Relaxed structures from a DFT study of an O vacancy near the interface of SiO2 on Si(001) (model 2)

They can include metastable forms and reference structures, such as a clean host or a free molecule. Learned potentials proposed many of the starting structures, and made any amorphous part.

A periodic cell (H12O167Si334), relaxed in HSE06:
513
Lattice="12.1738 12.1738 0 -12.1738 12.1738 0 0.0833 -0.0539 29.9199" pbc="T T T"
H -0.064 8.163 0.079
H -0.066 20.336 0.075
Si -3.118 6.933 0.209
Si -3.118 19.112 0.225
Si -5.135 10.733 0.548
Si 7.043 10.749 0.552
Si 4.114 5.238 0.693
O -4.331 7.906 0.687
O 7.846 7.93 0.674
Si 4.129 17.425 0.657
Si -11.231 12.576 0.849
Si 0.934 12.576 0.844
O -3.558 5.552 0.925
O -3.579 17.75 0.96
Si -2.107 3.004 1.112
O 3.886 6.786 1.092
Si -1.026 7.743 1.109
H 3.548 13.401 1.126
Si -2.118 15.175 1.095
O 3.906 18.969 1.076
Si -1.023 19.918 1.111
O -10.124 11.42 1.178
O 2.048 11.424 1.169
H -8.631 13.389 1.153
Si -7.243 13.916 1.239
Si 4.934 13.93 1.224
Si 0.019 16.265 1.232
Si 0.023 4.095 1.257
Si -1.258 11.632 1.292
Si 10.918 11.637 1.28
O 2.987 9.093 1.905
O 2.989 21.264 1.905
Si -4.856 8.831 1.953
Si 7.321 8.841 1.95
Si -3.433 4.588 2.244
Si -6.014 12.209 2.227
Si 6.158 12.223 2.224
Si -3.436 16.755 2.249
Si 1.135 2.33 2.321
Si 1.131 14.507 2.31
Si 3.545 7.647 2.434
Si -7.427 15.915 2.386
Si 4.751 15.931 2.363
Si 3.551 19.816 2.425
Si -0.127 6.068 2.49
Si -1.181 9.64 2.488
Si -9.654 10.551 2.477
Si 2.517 10.556 2.47
Si -2.249 13.322 2.496
Si 9.927 13.317 2.499
Si -0.127 18.234 2.48
Si -1.179 21.821 2.482
Si -6.583 8 3.522
Si 5.593 8.004 3.518
Si 6.742 16.443 3.542
Si -3.145 9.182 3.635
Si 9.032 9.184 3.632
Si -7.812 11.487 3.627
Si 4.36 11.493 3.621
Si -4.239 12.829 3.649
Si 7.935 12.831 3.649
Si -5.431 16.437 3.55
Si 2.963 2.995 3.693
Si 1.795 6.674 3.719
Si 2.966 15.179 3.675
Si 1.796 18.843 3.708
Si -1.906 5.457 3.839
Si 0.638 10.214 3.841
Si -1.901 17.624 3.837
Si 0.637 22.387 3.842
Si -0.526 1.807 3.892
Si -0.526 13.986 3.886
Si -6.043 6.12 4.903
Si 6.131 6.122 4.902
Si -7.234 9.709 5.031
Si 4.941 9.714 5.025
Si -3.682 10.989 5.029
Si 8.491 10.988 5.027
Si -8.493 13.329 4.985
Si 3.68 13.338 4.974
Si -4.865 14.644 5.002
Si 7.309 14.649 4.997
Si 2.392 4.831 5.057
Si -2.541 7.347 5.059
Si 0.046 12.101 5.135
Si 2.392 17.005 5.052
Si -2.538 19.52 5.053
Si 0.047 24.272 5.139
Si -1.205 3.651 5.17
Si 1.222 8.424 5.183
Si -1.201 15.824 5.171
Si 1.221 20.592 5.177
Si 4.291 5.475 6.311
Si 4.289 17.649 6.31
Si -4.323 6.697 6.415
Si -0.677 7.882 6.441
Si -9.073 9.089 6.41
Si 3.105 9.092 6.41
Si -5.47 10.356 6.415
Si 6.703 10.357 6.412
Si -1.839 11.534 6.411
Si 10.333 11.531 6.41
Si -10.28 12.731 6.423
Si 1.894 12.737 6.416
Si -6.687 13.998 6.358
Si 5.486 14.001 6.353
Si -3.063 15.202 6.434
Si 9.109 15.202 6.434
Si -4.321 18.874 6.411
Si -0.676 20.054 6.439
Si 0.617 4.266 6.492
Si 0.619 16.442 6.493
Si 3.679 7.267 7.746
Si -6.081 12.182 7.744
Si 6.091 12.183 7.74
Si -7.293 15.83 7.718
Si 4.878 15.83 7.717
Si 3.676 19.439 7.748
Si 1.249 2.392 7.774
Si -3.679 4.866 7.771
Si -0.035 6.084 7.821
Si -4.9 8.525 7.774
Si 7.275 8.527 7.772
Si -1.24 9.723 7.787
Si -9.695 10.914 7.779
Si 2.48 10.92 7.774
Si -2.437 13.362 7.766
Si 9.735 13.359 7.765
Si 1.25 14.568 7.773
Si -3.676 17.043 7.767
Si -0.036 18.259 7.824
Si -1.24 21.895 7.786
Si -0.592 1.77 9.117
Si 3.067 3.034 9.116
Si 1.831 6.712 9.119
Si -6.716 7.914 9.134
Si 5.46 7.915 9.134
Si -3.071 9.113 9.128
Si 9.102 9.116 9.129
Si 0.618 10.332 9.113
Si -7.887 11.57 9.121
Si 4.288 11.572 9.12
Si -4.256 12.754 9.112
Si 7.915 12.75 9.111
Si -0.592 13.95 9.118
Si 3.065 15.209 9.117
Si -5.488 16.419 9.125
Si 6.68 16.417 9.128
Si 1.829 18.887 9.124
Si 0.616 22.502 9.117
Si -1.859 5.454 9.155
Si -1.863 17.634 9.159
Si -1.237 3.589 10.457
Si 2.44 4.872 10.451
Si -6.084 6.096 10.473
Si 6.097 6.096 10.472
Si -2.455 7.309 10.489
Si 1.223 8.534 10.5
Si -7.311 9.756 10.487
Si 4.865 9.757 10.487
Si -3.654 10.942 10.487
Si 8.518 10.941 10.493
Si 0.015 12.131 10.507
Si -8.51 13.374 10.492
Si 3.663 13.375 10.491
Si -4.892 14.559 10.464
Si 7.278 14.552 10.463
Si -1.238 15.77 10.46
Si 2.437 17.046 10.456
Si -2.46 19.49 10.496
Si 1.219 20.707 10.508
Si 0.016 24.302 10.512
Si 0.596 4.242 11.772
Si 4.273 5.479 11.808
Si -4.274 6.722 11.848
Si -0.634 7.937 11.842
Si -5.487 10.369 11.835
Si 6.684 10.368 11.844
Si -3.064 15.13 11.809
Si 9.107 15.122 11.802
Si 0.591 16.424 11.78
Si 4.266 17.656 11.816
Si -9.136 9.19 11.863
Si 3.038 9.189 11.859
Si -1.818 11.502 11.864
Si 10.355 11.5 11.87
Si -10.318 12.735 11.874
Si 1.853 12.739 11.868
Si -6.694 13.962 11.867
Si 5.477 13.955 11.869
Si -4.279 18.907 11.859
Si -0.639 20.113 11.851
Si 1.242 2.439 13.128
Si -3.693 4.804 13.076
Si -0.061 6.061 13.105
Si 3.69 7.336 13.123
Si 1.233 14.614 13.125
Si -3.686 16.994 13.082
Si -0.064 18.242 13.121
Si 3.677 19.514 13.134
Si -4.833 8.6 13.203
Si 7.325 8.606 13.229
Si -2.473 13.305 13.205
Si 9.698 13.305 13.207
Si -7.279 15.83 13.169
Si 4.898 15.827 13.164
Si -1.2 9.721 13.309
Si 2.424 10.945 13.34
Si -6.145 12.124 13.262
Si 6.018 12.117 13.273
Si -1.204 21.894 13.32
Si -9.745 10.943 13.35
Si 1.801 6.727 14.335
Si -0.585 1.797 14.434
Si -1.916 5.41 14.428
Si -0.586 13.963 14.439
Si 1.784 18.926 14.365
Si 3.071 3.039 14.489
Si -6.662 7.961 14.497
Si 5.486 7.973 14.53
Si 3.067 15.216 14.471
Si -5.443 16.44 14.52
Si 6.731 16.419 14.529
Si -1.915 17.589 14.451
Si -4.31 12.69 14.597
Si 7.86 12.683 14.598
Si -3.05 9.167 14.679
Si 9.119 9.166 14.697
Si 0.592 10.35 14.749
Si -7.905 11.497 14.754
Si 4.247 11.488 14.763
Si 0.591 22.521 14.759
Si 2.526 4.988 15.671
Si 2.537 17.165 15.653
Si -1.214 3.601 15.758
Si -5.828 6.198 15.787
Si -2.79 7.1 15.813
Si -4.785 14.618 15.847
Si -1.216 15.764 15.766
Si -5.835 18.38 15.801
Si -2.79 19.28 15.843
Si 1.148 8.332 15.91
Si 3.64 13.466 15.934
Si 7.382 14.593 15.867
Si -0.033 0.149 15.997
Si -0.03 12.32 16.009
Si -8.514 13.463 15.952
Si 1.139 20.527 15.971
Si -7.297 9.564 16.117
Si -3.687 10.978 16.148
Si 4.807 9.557 16.169
Si 8.472 10.978 16.159
O -4.313 6.649 16.399
O -4.319 18.827 16.413
Si 0.586 4.512 16.93
Si 0.608 16.664 16.905
Si 4.206 6.031 17.012
Si -0.71 7.297 17.033
Si 4.213 18.219 16.988
Si -0.719 19.454 17.113
Si -2.074 12.436 17.24
Si 10.098 12.445 17.23
Si -6.62 14.169 17.194
Si 5.519 14.156 17.192
Si -2.837 14.771 17.183
Si 9.349 14.772 17.171
Si 3.119 8.178 17.331
Si -10.398 13.109 17.32
Si 1.781 13.112 17.333
Si 3.204 20.402 17.265
O -0.086 5.881 17.575
Si -5.398 9.949 17.557
Si 6.721 9.972 17.561
O -0.064 18.023 17.55
O 5.29 15.532 18.026
O -6.873 15.502 18.092
H -10.038 11.995 18.231
H 2.165 11.993 18.23
O -6.149 13.013 18.222
O 5.862 13.025 18.295
O -0.856 8.211 18.354
Si 1.439 3.025 18.48
Si 1.452 15.212 18.485
O -0.92 20.187 18.537
O -3.018 3.374 18.629
O -3.076 15.545 18.636
Si 4.251 4.409 18.681
Si 4.259 16.602 18.663
O 2.731 8.359 18.935
O 2.991 20.694 18.871
O 2.87 3.619 19.004
Si -6.135 11.615 19.016
Si 5.963 11.605 19.04
O 2.881 15.816 19.015
O 9.915 10.155 19.14
O -2.253 10.188 19.303
Si -4.798 8.404 19.381
Si 7.223 8.447 19.419
Si 10.483 11.648 19.388
Si -1.674 11.689 19.416
O -5.851 7.157 19.516
O -3.242 7.855 19.486
Si -1.828 8.662 19.537
O -3.405 20.056 19.501
O 6.142 7.228 19.594
O -7.622 11.39 19.627
Si -1.969 20.811 19.565
O 4.503 11.251 19.661
O 0.462 2.948 19.769
O 0.443 15.18 19.752
O -0.102 11.743 19.851
O -0.129 23.861 19.864
O 4.897 17.144 20.044
O 4.824 4.975 20.08
O -5.085 11.729 20.247
Si -3.302 15.429 20.241
Si 8.919 15.398 20.227
O 7.011 11.744 20.27
O -4.298 14.197 20.535
O 7.903 14.175 20.478
Si 2.946 20.509 20.479
Si 2.684 8.244 20.571
H -5.018 9.238 20.583
H 7.032 9.297 20.614
O 9.615 12.229 20.626
O -2.511 12.339 20.639
Si 5.406 18.559 20.627
Si 5.266 6.397 20.698
O -0.898 8.616 20.846
O -9.847 12.201 20.774
O 2.336 12.233 20.809
O -1.878 15.156 20.948
O 1.451 20.094 20.935
O -1.852 2.899 20.954
O -3.91 4.518 20.956
O 3.902 7.233 21.048
Si 3.588 11.205 20.986
Si -8.516 11.282 20.962
Si -4.047 12.682 21.025
Si 8.102 12.665 21.01
O -3.991 16.714 20.96
O 4.093 19.458 20.959
O -1.195 20.859 20.972
Si -0.267 2.77 21.186
O -8.921 9.744 21.186
O 3.029 9.706 21.179
Si -11.419 12.115 21.164
Si 0.754 12.177 21.169
Si -0.292 15.002 21.167
Si 0.395 7.939 21.578
O -0.074 6.387 21.685
O 0.171 13.566 21.731
Si 0.031 20.109 21.715
O 0.184 1.329 21.752
O -0.463 18.581 21.813
O -5.859 5.999 21.916
O -5.95 18.171 21.958
O -7.639 11.732 22.232
O 0.15 3.861 22.281
O 0.62 11.095 22.325
O 4.494 11.577 22.263
O 0.133 16.076 22.274
Si -4.887 16.98 22.3
Si 7.349 16.97 22.278
O 0.666 23.182 22.308
H -4.224 12.525 22.47
H 7.938 12.554 22.46
O -5.619 15.597 22.748
O 6.596 15.595 22.704
Si -0.079 5.326 22.895
Si -0.182 17.491 22.954
O 0.369 8.658 23.058
O 0.134 20.83 23.169
Si 0.117 10.191 23.537
O -3.937 5.221 23.568
O -3.959 17.388 23.574
Si 0.066 22.4 23.566
O 5.063 13.68 23.664
O -1.385 5.403 23.838
O 1.176 5.759 23.784
O -1.433 10.594 23.808
O 10.73 10.76 23.801
Si 4.627 12.135 23.766
Si -7.561 12.179 23.774
O -7.199 13.744 23.768
O 1.117 17.982 23.75
Si 6.133 14.813 24.044
O -1.397 17.481 23.998
Si -6.054 14.814 24.098
O -9 11.912 24.456
O 3.191 11.951 24.485
Si -2.709 4.845 24.557
O -6.426 11.386 24.591
O 5.741 11.356 24.62
Si -2.776 16.951 24.601
O -2.549 3.236 24.731
O -2.622 15.339 24.711
O -3.946 10.584 24.778
O 8.238 10.652 24.811
O -4.825 14.023 24.813
O 7.381 14.114 24.82
O -5.869 8.867 24.947
O 1.008 10.501 24.859
O 5.608 18.506 24.939
O 0.985 22.675 24.874
O 5.585 6.353 24.967
O 6.381 8.854 24.982
Si -2.423 11.043 25.011
Si 9.754 11.131 25.035
O 5.416 15.886 25.001
O 3.216 17.415 25.019
O 3.235 5.171 25.086
O -2.494 12.672 25.144
O -6.666 15.911 25.103
O 9.685 12.752 25.192
Si 1.634 17.583 25.209
Si 1.654 5.375 25.254
Si -5.437 10.371 25.339
Si 6.759 10.373 25.37
Si -3.312 14.055 25.406
Si 8.888 14.146 25.425
Si 4.755 5.083 25.527
Si -9.776 10.979 25.511
Si 2.407 10.996 25.514
Si 4.73 17.253 25.465
O 0.969 16.153 25.629
O 0.953 3.964 25.668
Si -6.136 7.582 25.867
Si 6.05 7.583 25.903
O -8.862 9.706 25.904
O 3.322 9.725 25.913
O -2.931 5.518 26.024
O -2.999 17.603 26.071
O 1.283 6.603 26.244
O 10.352 10.241 26.242
O 1.262 18.789 26.224
O -1.858 10.192 26.259
O -9.279 14.616 26.611
O 2.902 14.624 26.567
O -4.798 7.242 26.704
Si 1.364 2.9 26.824
Si 1.373 15.088 26.787
O -4.816 19.367 26.763
O 0.442 1.547 26.877
O -7.33 7.879 26.914
O 4.857 7.915 26.936
O -10.025 11.756 26.901
O 2.138 11.762 26.905
O 0.445 13.737 26.856
O -5.508 10.537 26.968
O 6.677 10.531 26.997
O -3.349 14.336 26.995
O 8.836 14.416 27.016
O 4.774 5.16 27.14
O 4.749 17.297 27.08
Si -3.879 6.031 27.241
H -8.562 14.814 27.219
H 3.618 14.817 27.177
Si -8.439 8.977 27.292
Si 3.739 9.002 27.306
Si -3.898 18.157 27.297
O -0.141 8.506 27.522
O -0.155 20.682 27.515
Si 1.102 7.431 27.623
Si -1.036 9.874 27.599
Si 1.087 19.606 27.609
Si -1.033 22.06 27.594
Si -11.257 12.396 27.714
Si 0.898 12.409 27.701
O 7.322 16.983 27.71
O -4.848 16.937 27.803
O 2.437 8.297 27.948
O -0.163 11.209 27.883
O 2.428 20.46 27.939
O -0.139 23.37 27.918
O -6.765 15.075 28.107
O 5.45 15.082 28.076
Si 5.791 16.673 28.124
O 1.136 3.693 28.195
O 1.157 15.879 28.162
Si -6.389 16.658 28.182
O -7.732 10.014 28.328
O 4.434 10.045 28.344
O -6.685 12.442 28.283
O 5.514 12.459 28.282
Si -6.332 10.848 28.357
Si 5.845 10.862 28.375
O -3.038 6.585 28.517
O -2.871 12.309 28.529
O 9.308 12.337 28.512
Si -3.284 13.871 28.525
Si 8.905 13.903 28.532
O -3.024 18.734 28.54
O 0.93 6.286 28.773
O -2.154 9.776 28.79
O 0.915 18.46 28.757
O -2.172 21.968 28.766
Si -6.314 13.823 29.047
Si 5.882 13.844 29.04
O -10.876 12.909 29.204
O 1.267 12.913 29.197
Si 1.311 4.794 29.341
O -4.718 13.972 29.253
O 7.475 13.995 29.269
Si 1.313 16.97 29.318
O -2.288 2.652 29.422
O -2.313 14.814 29.407
Si -2.768 11.08 29.613
Si 9.404 11.102 29.595
O -6.68 17.278 29.635
O 5.494 17.299 29.576
O 2.878 4.724 29.794
O 2.879 16.916 29.778
